Relaxed structures: P63/mmc Ti3SiC2(0001) on I-42d CuAlS2(101)

8 cells of Ti3SiC2(0001) on 2 of CuAlS2(101), with [1-100] along [010]; the film is strained by −0.6% and −4.6% in the plane and +1.7% along its normal. The learned potential PET-MAD placed the film on the substrate, for up to three pairs of terminations. DFT then relaxed up to 6 Å on each side of the interface, with the rest of the substrate held and the rest of the film rigid, and the same atoms of each slab alone.

The interface (16 Al, 32 C, 16 Cu, 32 S, 16 Si and 48 Ti atoms), relaxed in r2SCAN+rVV10:
160
Lattice="5.2772 0 0 0 11.7037 0 0 0 50.4" pbc="T T F"
S 1.328 1.626 7.388
S 3.966 7.478 7.388
S 1.307 5.178 8.32
S 3.946 11.03 8.32
Al 2.225 3.203 8.546
Al 4.864 9.055 8.546
Al 0.011 0.973 9.026
Al 2.65 6.825 9.026
S 4.05 2.791 9.729
S 1.412 8.643 9.729
Cu 0.157 4.574 10.188
Cu 2.795 10.426 10.188
S 1.29 0.417 10.842
S 3.929 6.269 10.842
Cu 2.597 2.208 11.392
Cu 5.235 8.059 11.392
S 1.332 4.004 12.069
S 3.97 9.855 12.069
Al 2.639 5.755 12.616
Al 0 11.607 12.616
S 3.993 1.663 13.205
S 1.354 7.515 13.205
Al 0 3.424 13.794
Al 2.639 9.276 13.794
S 3.958 5.169 14.352
S 1.319 11.02 14.352
Cu 2.639 1.093 14.971
Cu 0 6.945 14.971
S 1.284 2.853 15.56
S 3.923 8.705 15.56
Cu 2.639 4.614 16.149
Cu 0 10.466 16.149
S 3.958 0.538 16.769
S 1.319 6.39 16.769
Al 0 2.283 17.327
Al 2.639 8.134 17.327
S 3.993 4.043 17.915
S 1.354 9.895 17.915
Al 0 5.803 18.504
Al 2.639 11.655 18.504
S 1.319 1.696 19.062
S 3.958 7.548 19.062
Cu 2.639 3.472 19.682
Cu 0 9.324 19.682
S 3.945 11.118 20.198
S 1.302 5.254 20.266
Cu 0.033 1.145 20.881
Cu 2.773 6.927 20.955
S 1.36 8.683 21.436
S 3.992 2.911 21.507
Al 2.55 10.547 21.87
Al 0.021 4.692 22.034
S 1.327 0.562 22.7
S 4.029 6.407 22.842
Al 0.003 8.263 23.2
Al 2.688 2.273 23.252
S 4.157 10.162 23.311
S 1.519 4.165 23.632
Cu 2.921 5.588 24.983
Cu 0.723 11.563 24.96
Cu 5.225 4.487 25.185
Cu 3.165 10.417 25.209
S 3.546 1.653 25.262
S 0.846 8.44 25.3
Ti 1.718 1.39 27.077
Ti 4.337 2.94 27.143
Ti 1.705 7.234 27.144
Ti 4.329 8.762 27.105
Ti 1.65 10.2 27.135
Ti 4.328 11.684 27.109
Ti 1.678 4.403 27.157
Ti 4.307 5.796 27.189
C 5.224 1.445 28.187
C 2.577 2.899 28.189
C 5.219 7.291 28.22
C 2.563 8.732 28.206
C 5.184 10.197 28.217
C 2.566 11.683 28.215
C 5.232 4.375 28.292
C 2.583 5.8 28.292
Ti 3.457 1.432 29.526
Ti 0.822 2.892 29.534
Ti 3.455 7.289 29.548
Ti 0.813 8.749 29.535
Ti 3.443 10.212 29.532
Ti 0.809 11.678 29.531
Ti 3.458 4.353 29.56
Ti 0.817 5.824 29.563
C 1.7 1.432 30.816
C 4.34 2.89 30.825
C 1.699 4.355 30.831
C 4.336 5.825 30.833
C 1.7 7.29 30.827
C 4.336 8.751 30.821
C 1.695 10.214 30.819
C 4.335 11.675 30.815
Ti 5.226 1.433 31.952
Ti 2.588 2.896 31.952
Ti 5.226 4.359 31.952
Ti 2.588 5.822 31.952
Ti 5.226 7.285 31.952
Ti 2.588 8.748 31.952
Ti 5.226 10.211 31.952
Ti 2.588 11.674 31.952
Si 3.488 1.434 34.006
Si 0.849 2.897 34.006
Si 3.488 4.36 34.006
Si 0.849 5.823 34.006
Si 3.488 7.286 34.006
Si 0.849 8.749 34.006
Si 3.488 10.212 34.006
Si 0.849 11.675 34.006
Ti 5.224 1.433 36.059
Ti 2.586 2.896 36.059
Ti 5.224 4.359 36.059
Ti 2.586 5.822 36.059
Ti 5.224 7.285 36.059
Ti 2.586 8.748 36.059
Ti 5.224 10.211 36.059
Ti 2.586 11.674 36.059
C 1.699 1.433 37.194
C 4.337 2.896 37.194
C 1.699 4.359 37.194
C 4.337 5.822 37.194
C 1.699 7.285 37.194
C 4.337 8.747 37.194
C 1.699 10.21 37.194
C 4.337 11.673 37.194
Ti 3.454 1.434 38.495
Ti 0.816 2.897 38.495
Ti 3.454 4.36 38.495
Ti 0.816 5.823 38.495
Ti 3.454 7.286 38.495
Ti 0.816 8.749 38.495
Ti 3.454 10.212 38.495
Ti 0.816 11.675 38.495
C 5.208 1.432 39.79
C 2.57 2.895 39.79
C 5.208 4.358 39.79
C 2.57 5.821 39.79
C 5.208 7.283 39.79
C 2.57 8.746 39.79
C 5.208 10.209 39.79
C 2.57 11.672 39.79
Ti 1.682 1.433 40.934
Ti 4.321 2.896 40.934
Ti 1.682 4.359 40.934
Ti 4.321 5.822 40.934
Ti 1.682 7.285 40.934
Ti 4.321 8.748 40.934
Ti 1.682 10.211 40.934
Ti 4.321 11.674 40.934
Si 3.415 1.441 43.056
Si 0.777 2.904 43.056
Si 3.415 4.367 43.056
Si 0.777 5.83 43.056
Si 3.415 7.292 43.056
Si 0.777 8.755 43.056
Si 3.415 10.218 43.056
Si 0.777 11.681 43.056

The strained slab of P63/mmc Ti3SiC2(0001) alone (32 C, 16 Si and 48 Ti atoms), relaxed in r2SCAN+rVV10:
96
Lattice="5.2772 0 0 0 11.7037 0 0 0 30.24" pbc="T T F"
Ti 1.697 1.448 7.181
Ti 4.335 2.911 7.181
Ti 1.697 4.374 7.181
Ti 4.335 5.837 7.181
Ti 1.697 7.3 7.181
Ti 4.335 8.763 7.181
Ti 1.697 10.226 7.181
Ti 4.335 11.689 7.181
C 5.227 1.448 8.254
C 2.588 2.911 8.254
C 5.227 4.374 8.254
C 2.588 5.837 8.254
C 5.227 7.3 8.254
C 2.588 8.763 8.254
C 5.227 10.226 8.254
C 2.588 11.689 8.254
Ti 3.467 1.448 9.587
Ti 0.829 2.911 9.587
Ti 3.467 4.374 9.587
Ti 0.829 5.837 9.587
Ti 3.467 7.3 9.587
Ti 0.829 8.763 9.587
Ti 3.467 10.226 9.587
Ti 0.829 11.689 9.587
C 1.712 1.448 10.867
C 4.35 2.911 10.867
C 1.712 4.374 10.867
C 4.35 5.837 10.867
C 1.712 7.3 10.867
C 4.35 8.763 10.867
C 1.712 10.226 10.867
C 4.35 11.689 10.867
Ti 5.239 1.448 11.994
Ti 2.601 2.911 11.994
Ti 5.239 4.374 11.994
Ti 2.601 5.837 11.994
Ti 5.239 7.3 11.994
Ti 2.601 8.763 11.994
Ti 5.239 10.226 11.994
Ti 2.601 11.689 11.994
Si 3.501 1.448 14.048
Si 0.862 2.911 14.048
Si 3.501 4.374 14.048
Si 0.862 5.837 14.048
Si 3.501 7.3 14.048
Si 0.862 8.763 14.048
Si 3.501 10.226 14.048
Si 0.862 11.689 14.048
Ti 5.237 1.448 16.101
Ti 2.599 2.911 16.101
Ti 5.237 4.374 16.101
Ti 2.599 5.837 16.101
Ti 5.237 7.3 16.101
Ti 2.599 8.763 16.101
Ti 5.237 10.226 16.101
Ti 2.599 11.688 16.101
C 1.712 1.447 17.236
C 4.35 2.91 17.236
C 1.712 4.373 17.236
C 4.35 5.836 17.236
C 1.712 7.299 17.236
C 4.35 8.762 17.236
C 1.712 10.225 17.236
C 4.35 11.688 17.236
Ti 3.467 1.449 18.537
Ti 0.829 2.912 18.537
Ti 3.467 4.375 18.537
Ti 0.829 5.838 18.537
Ti 3.467 7.301 18.537
Ti 0.829 8.764 18.537
Ti 3.467 10.226 18.537
Ti 0.829 11.689 18.537
C 5.222 1.446 19.832
C 2.583 2.909 19.832
C 5.222 4.372 19.832
C 2.583 5.835 19.832
C 5.222 7.298 19.832
C 2.583 8.761 19.832
C 5.222 10.224 19.832
C 2.583 11.687 19.832
Ti 1.695 1.448 20.976
Ti 4.334 2.911 20.976
Ti 1.695 4.374 20.976
Ti 4.334 5.837 20.976
Ti 1.695 7.3 20.976
Ti 4.334 8.763 20.976
Ti 1.695 10.226 20.976
Ti 4.334 11.688 20.976
Si 3.428 1.455 23.098
Si 0.79 2.918 23.098
Si 3.428 4.381 23.098
Si 0.79 5.844 23.098
Si 3.428 7.307 23.098
Si 0.79 8.77 23.098
Si 3.428 10.233 23.098
Si 0.79 11.696 23.098

The interface (16 Al, 32 C, 16 Cu, 32 S, 16 Si and 48 Ti atoms), relaxed in r2SCAN+rVV10:
160
Lattice="5.2772 0 0 0 11.7037 0 0 0 50.4" pbc="T T F"
S 3.625 3.98 7.531
S 0.986 9.832 7.531
Cu 5.18 2.683 8.14
Cu 2.542 8.535 8.14
Cu 4.951 5.254 8.769
Cu 2.312 11.106 8.769
S 1.429 1.525 9.069
S 4.068 7.377 9.069
Al 2.724 3.387 9.473
Al 0.085 9.239 9.473
S 1.389 5.112 10.187
S 4.028 10.964 10.187
Al 5.268 1.062 10.768
Al 2.629 6.914 10.768
S 3.947 2.801 11.326
S 1.308 8.653 11.326
Cu 5.276 4.571 11.93
Cu 2.637 10.423 11.93
S 1.284 0.474 12.524
S 3.923 6.326 12.524
Cu 2.639 2.234 13.113
Cu 0 8.086 13.113
S 1.319 4.01 13.733
S 3.958 9.862 13.733
Al 2.639 5.755 14.291
Al 0 11.607 14.291
S 3.993 1.663 14.88
S 1.354 7.515 14.88
Al 0 3.424 15.468
Al 2.639 9.276 15.468
S 3.958 5.169 16.026
S 1.319 11.02 16.026
Cu 2.639 1.093 16.646
Cu 0 6.945 16.646
S 1.284 2.853 17.235
S 3.923 8.705 17.235
Cu 2.639 4.614 17.824
Cu 0 10.466 17.824
S 3.958 0.538 18.443
S 1.319 6.39 18.443
Al 0 2.283 19.001
Al 2.639 8.134 19.001
S 3.993 4.043 19.59
S 1.354 9.895 19.59
Al 0.018 5.793 20.181
Al 2.659 11.654 20.192
S 1.284 1.651 20.753
S 3.927 7.476 20.772
Cu 2.455 3.532 21.233
Cu 5.157 9.317 21.245
S 3.983 11.128 21.95
S 1.204 5.275 22.039
Cu 0.112 1.113 22.707
Cu 2.782 6.862 22.744
S 1.452 8.75 22.828
S 3.89 2.88 22.872
Al 5.006 4.653 23.674
Al 2.698 10.408 23.676
S 1.452 0.391 24.498
Al 3.113 2.103 24.819
S 3.839 6.287 24.82
Al 1.392 7.846 24.853
S 4.179 9.586 25.142
S 0.977 3.55 25.15
Ti 5.115 5.061 26.929
Ti 5.076 7.988 26.899
Ti 5.099 10.946 26.928
Ti 2.483 0.709 26.988
Ti 5.06 2.187 26.953
Ti 2.44 3.582 27.039
Ti 2.463 6.53 26.967
Ti 2.488 9.428 26.976
C 0.717 0.71 28.024
C 3.359 5.074 28.048
C 0.702 6.522 28.029
C 0.694 9.468 28.014
C 3.359 10.928 28.043
C 3.343 2.142 28.125
C 0.695 3.614 28.117
C 3.342 7.989 28.054
Ti 4.239 0.681 29.37
Ti 1.583 2.144 29.387
Ti 4.228 3.616 29.378
Ti 1.588 5.086 29.376
Ti 4.238 6.539 29.359
Ti 1.579 7.999 29.36
Ti 4.237 9.457 29.357
Ti 1.591 10.918 29.356
C 2.473 6.54 30.649
C 5.112 7.999 30.645
C 2.474 9.461 30.642
C 5.114 10.923 30.644
C 2.472 0.678 30.652
C 5.111 2.145 30.659
C 2.472 3.613 30.66
C 5.112 5.077 30.654
Ti 0.724 0.684 31.78
Ti 3.362 2.147 31.78
Ti 0.724 3.61 31.78
Ti 3.362 5.073 31.78
Ti 0.724 6.536 31.78
Ti 3.362 7.999 31.78
Ti 0.724 9.462 31.78
Ti 3.362 10.925 31.78
Si 4.262 0.684 33.834
Si 1.624 2.147 33.834
Si 4.262 3.61 33.834
Si 1.624 5.073 33.834
Si 4.262 6.536 33.834
Si 1.624 7.999 33.834
Si 4.262 9.462 33.834
Si 1.624 10.925 33.834
Ti 0.722 0.684 35.888
Ti 3.36 2.147 35.888
Ti 0.722 3.61 35.888
Ti 3.36 5.073 35.888
Ti 0.722 6.536 35.888
Ti 3.36 7.998 35.888
Ti 0.722 9.461 35.888
Ti 3.36 10.924 35.888
C 2.473 0.683 37.023
C 5.112 2.146 37.023
C 2.473 3.609 37.023
C 5.112 5.072 37.023
C 2.473 6.535 37.023
C 5.112 7.998 37.023
C 2.473 9.461 37.023
C 5.112 10.924 37.023
Ti 4.229 0.685 38.324
Ti 1.59 2.148 38.324
Ti 4.229 3.611 38.324
Ti 1.59 5.074 38.324
Ti 4.229 6.537 38.324
Ti 1.59 8 38.324
Ti 4.229 9.463 38.324
Ti 1.59 10.925 38.324
C 0.706 0.682 39.619
C 3.344 2.145 39.619
C 0.706 3.608 39.619
C 3.344 5.071 39.619
C 0.706 6.534 39.619
C 3.344 7.997 39.619
C 0.706 9.46 39.619
C 3.344 10.923 39.619
Ti 2.457 0.684 40.763
Ti 5.095 2.147 40.763
Ti 2.457 3.61 40.763
Ti 5.095 5.073 40.763
Ti 2.457 6.536 40.763
Ti 5.095 7.999 40.763
Ti 2.457 9.462 40.763
Ti 5.095 10.924 40.763
Si 4.19 0.691 42.885
Si 1.551 2.154 42.885
Si 4.19 3.617 42.885
Si 1.551 5.08 42.885
Si 4.19 6.543 42.885
Si 1.551 8.006 42.885
Si 4.19 9.469 42.885
Si 1.551 10.932 42.885

The interface (16 Al, 32 C, 16 Cu, 32 S, 16 Si and 48 Ti atoms), relaxed in r2SCAN+rVV10:
160
Lattice="5.2772 0 0 0 11.7037 0 0 0 50.4" pbc="T T F"
S 1.328 1.626 7.5
S 3.966 7.478 7.5
S 1.307 5.178 8.432
S 3.946 11.03 8.432
Al 2.225 3.203 8.658
Al 4.864 9.055 8.658
Al 0.011 0.973 9.138
Al 2.65 6.825 9.138
S 4.05 2.791 9.841
S 1.412 8.643 9.841
Cu 0.157 4.574 10.3
Cu 2.795 10.426 10.3
S 1.29 0.417 10.954
S 3.929 6.269 10.954
Cu 2.597 2.208 11.504
Cu 5.235 8.059 11.504
S 1.332 4.004 12.18
S 3.97 9.855 12.18
Al 2.639 5.755 12.728
Al 0 11.607 12.728
S 3.993 1.663 13.317
S 1.354 7.515 13.317
Al 0 3.424 13.906
Al 2.639 9.276 13.906
S 3.958 5.169 14.464
S 1.319 11.02 14.464
Cu 2.639 1.093 15.083
Cu 0 6.945 15.083
S 1.284 2.853 15.672
S 3.923 8.705 15.672
Cu 2.639 4.614 16.261
Cu 0 10.466 16.261
S 3.958 0.538 16.881
S 1.319 6.39 16.881
Al 0 2.283 17.439
Al 2.639 8.134 17.439
S 3.993 4.043 18.027
S 1.354 9.895 18.027
Al 0 5.803 18.616
Al 2.639 11.655 18.616
S 1.319 1.696 19.174
S 3.958 7.548 19.174
Cu 2.639 3.472 19.794
Cu 0 9.324 19.794
S 1.306 5.246 20.343
S 3.929 11.096 20.384
Cu 0.055 1.112 21.029
Cu 2.618 7.023 20.959
S 3.969 2.9 21.543
S 1.318 8.781 21.622
Al 5.267 4.68 22.076
Al 2.664 10.524 22.163
S 3.983 6.43 22.698
S 1.34 0.53 22.867
Al 2.587 2.374 23.264
Al 5.275 8.152 23.366
S 1.388 4.206 23.754
S 4.037 9.99 23.869
Cu 3.064 5.729 24.713
S 4.073 2.036 24.902
S 1.451 7.406 24.986
Cu 0.388 11.584 24.986
Cu 4.911 4.128 25.282
Cu 2.521 9.352 25.583
Si 3.263 1.583 26.887
Si 3.825 5.426 26.91
Si 0.783 6.693 26.998
Si 4.124 8.499 27.045
Si 0.821 10.31 26.989
Si 0.96 1.032 27.053
Si 0.916 4.247 27.147
Si 3.322 10.941 27.143
Ti 1.93 8.46 29.046
Ti 4.547 1.101 29.125
Ti 1.894 2.588 29.056
Ti 4.543 4.046 29.139
Ti 1.935 5.529 29.086
Ti 4.548 6.977 29.092
Ti 4.561 9.915 29.183
Ti 1.871 11.363 29.212
C 0.158 2.581 30.221
C 2.789 4.053 30.216
C 0.16 5.506 30.237
C 2.801 6.999 30.21
C 0.188 8.427 30.23
C 2.787 1.138 30.252
C 2.788 9.889 30.269
C 0.139 11.376 30.303
Ti 1.037 1.14 31.548
Ti 3.672 2.591 31.532
Ti 1.041 4.054 31.527
Ti 3.678 5.517 31.531
Ti 1.045 6.975 31.524
Ti 3.68 8.434 31.535
Ti 1.04 9.89 31.558
Ti 3.67 11.37 31.558
C 4.56 1.126 32.828
C 1.921 2.589 32.828
C 4.56 4.052 32.828
C 1.921 5.515 32.828
C 4.56 6.978 32.828
C 1.921 8.441 32.828
C 4.56 9.904 32.828
C 1.921 11.367 32.828
Ti 2.809 1.127 33.962
Ti 0.17 2.59 33.962
Ti 2.809 4.052 33.962
Ti 0.17 5.515 33.962
Ti 2.809 6.978 33.962
Ti 0.17 8.441 33.962
Ti 2.809 9.904 33.962
Ti 0.17 11.367 33.962
Si 1.074 1.128 36.016
Si 3.713 2.591 36.016
Si 1.074 4.054 36.016
Si 3.713 5.517 36.016
Si 1.074 6.98 36.016
Si 3.713 8.443 36.016
Si 1.074 9.906 36.016
Si 3.713 11.369 36.016
Ti 2.808 1.129 38.071
Ti 0.17 2.591 38.071
Ti 2.808 4.054 38.071
Ti 0.17 5.517 38.071
Ti 2.808 6.98 38.071
Ti 0.17 8.443 38.071
Ti 2.808 9.906 38.071
Ti 0.17 11.369 38.071
C 4.56 1.127 39.199
C 1.921 2.59 39.199
C 4.56 4.053 39.199
C 1.921 5.516 39.199
C 4.56 6.979 39.199
C 1.921 8.442 39.199
C 4.56 9.905 39.199
C 1.921 11.368 39.199
Ti 1.035 1.127 40.491
Ti 3.674 2.59 40.491
Ti 1.035 4.053 40.491
Ti 3.674 5.516 40.491
Ti 1.035 6.979 40.491
Ti 3.674 8.442 40.491
Ti 1.035 9.905 40.491
Ti 3.674 11.368 40.491
C 2.788 1.126 41.822
C 0.15 2.589 41.822
C 2.788 4.052 41.822
C 0.15 5.515 41.822
C 2.788 6.978 41.822
C 0.15 8.441 41.822
C 2.788 9.903 41.822
C 0.15 11.366 41.822
Ti 4.534 1.126 42.922
Ti 1.895 2.589 42.922
Ti 4.534 4.052 42.922
Ti 1.895 5.515 42.922
Ti 4.534 6.978 42.922
Ti 1.895 8.441 42.922
Ti 4.534 9.904 42.922
Ti 1.895 11.367 42.922

The strained slab of P63/mmc Ti3SiC2(0001) alone (32 C, 16 Si and 48 Ti atoms), relaxed in r2SCAN+rVV10:
96
Lattice="5.2772 0 0 0 11.7037 0 0 0 30.24" pbc="T T F"
Si 3.212 0.551 7.048
Si 0.573 3.197 7.048
Si 0.777 0.637 7.079
Si 3.416 3.107 7.078
Si 0.494 5.568 7.224
Si 3.13 9.884 7.223
Si 3.402 5.498 7.276
Si 0.762 9.947 7.277
Ti 4.559 1.173 9.305
Ti 1.92 2.572 9.305
Ti 4.555 6.953 9.293
Ti 1.916 8.495 9.293
Ti 4.542 4.072 9.356
Ti 1.909 5.528 9.377
Ti 4.548 9.921 9.377
Ti 1.903 11.377 9.355
C 2.805 7 10.421
C 0.167 8.448 10.421
C 2.803 1.141 10.452
C 0.164 2.604 10.452
C 2.782 4.053 10.462
C 0.144 5.543 10.479
C 2.783 9.906 10.479
C 0.144 11.395 10.462
Ti 1.038 7.001 11.744
Ti 3.676 8.447 11.744
Ti 1.037 1.143 11.754
Ti 3.676 2.602 11.754
Ti 1.037 4.063 11.756
Ti 3.673 5.53 11.756
Ti 1.034 9.918 11.756
Ti 3.676 11.385 11.756
C 4.558 1.141 13.039
C 1.919 2.604 13.039
C 4.558 4.067 13.039
C 1.919 5.53 13.039
C 4.558 6.993 13.039
C 1.919 8.456 13.039
C 4.558 9.919 13.039
C 1.919 11.382 13.039
Ti 2.807 1.141 14.172
Ti 0.168 2.604 14.172
Ti 2.807 4.067 14.172
Ti 0.168 5.53 14.172
Ti 2.807 6.993 14.172
Ti 0.168 8.456 14.172
Ti 2.807 9.919 14.172
Ti 0.168 11.382 14.172
Si 1.072 1.143 16.226
Si 3.71 2.606 16.226
Si 1.072 4.069 16.226
Si 3.71 5.531 16.226
Si 1.072 6.994 16.226
Si 3.71 8.457 16.226
Si 1.072 9.92 16.226
Si 3.71 11.383 16.226
Ti 2.806 1.143 18.281
Ti 0.168 2.606 18.281
Ti 2.806 4.069 18.281
Ti 0.168 5.532 18.281
Ti 2.806 6.995 18.281
Ti 0.168 8.458 18.281
Ti 2.806 9.921 18.281
Ti 0.168 11.384 18.281
C 4.558 1.142 19.409
C 1.919 2.605 19.409
C 4.558 4.068 19.409
C 1.919 5.531 19.409
C 4.558 6.994 19.409
C 1.919 8.457 19.409
C 4.558 9.919 19.409
C 1.919 11.383 19.409
Ti 1.033 1.142 20.701
Ti 3.672 2.605 20.701
Ti 1.033 4.068 20.701
Ti 3.672 5.531 20.701
Ti 1.033 6.994 20.701
Ti 3.672 8.457 20.701
Ti 1.033 9.92 20.701
Ti 3.672 11.383 20.701
C 2.786 1.14 22.032
C 0.147 2.603 22.032
C 2.786 4.066 22.032
C 0.147 5.529 22.032
C 2.786 6.992 22.032
C 0.147 8.455 22.032
C 2.786 9.918 22.032
C 0.147 11.381 22.032
Ti 4.532 1.141 23.132
Ti 1.893 2.603 23.132
Ti 4.532 4.066 23.132
Ti 1.893 5.529 23.132
Ti 4.532 6.992 23.132
Ti 1.893 8.455 23.132
Ti 4.532 9.918 23.132
Ti 1.893 11.381 23.132
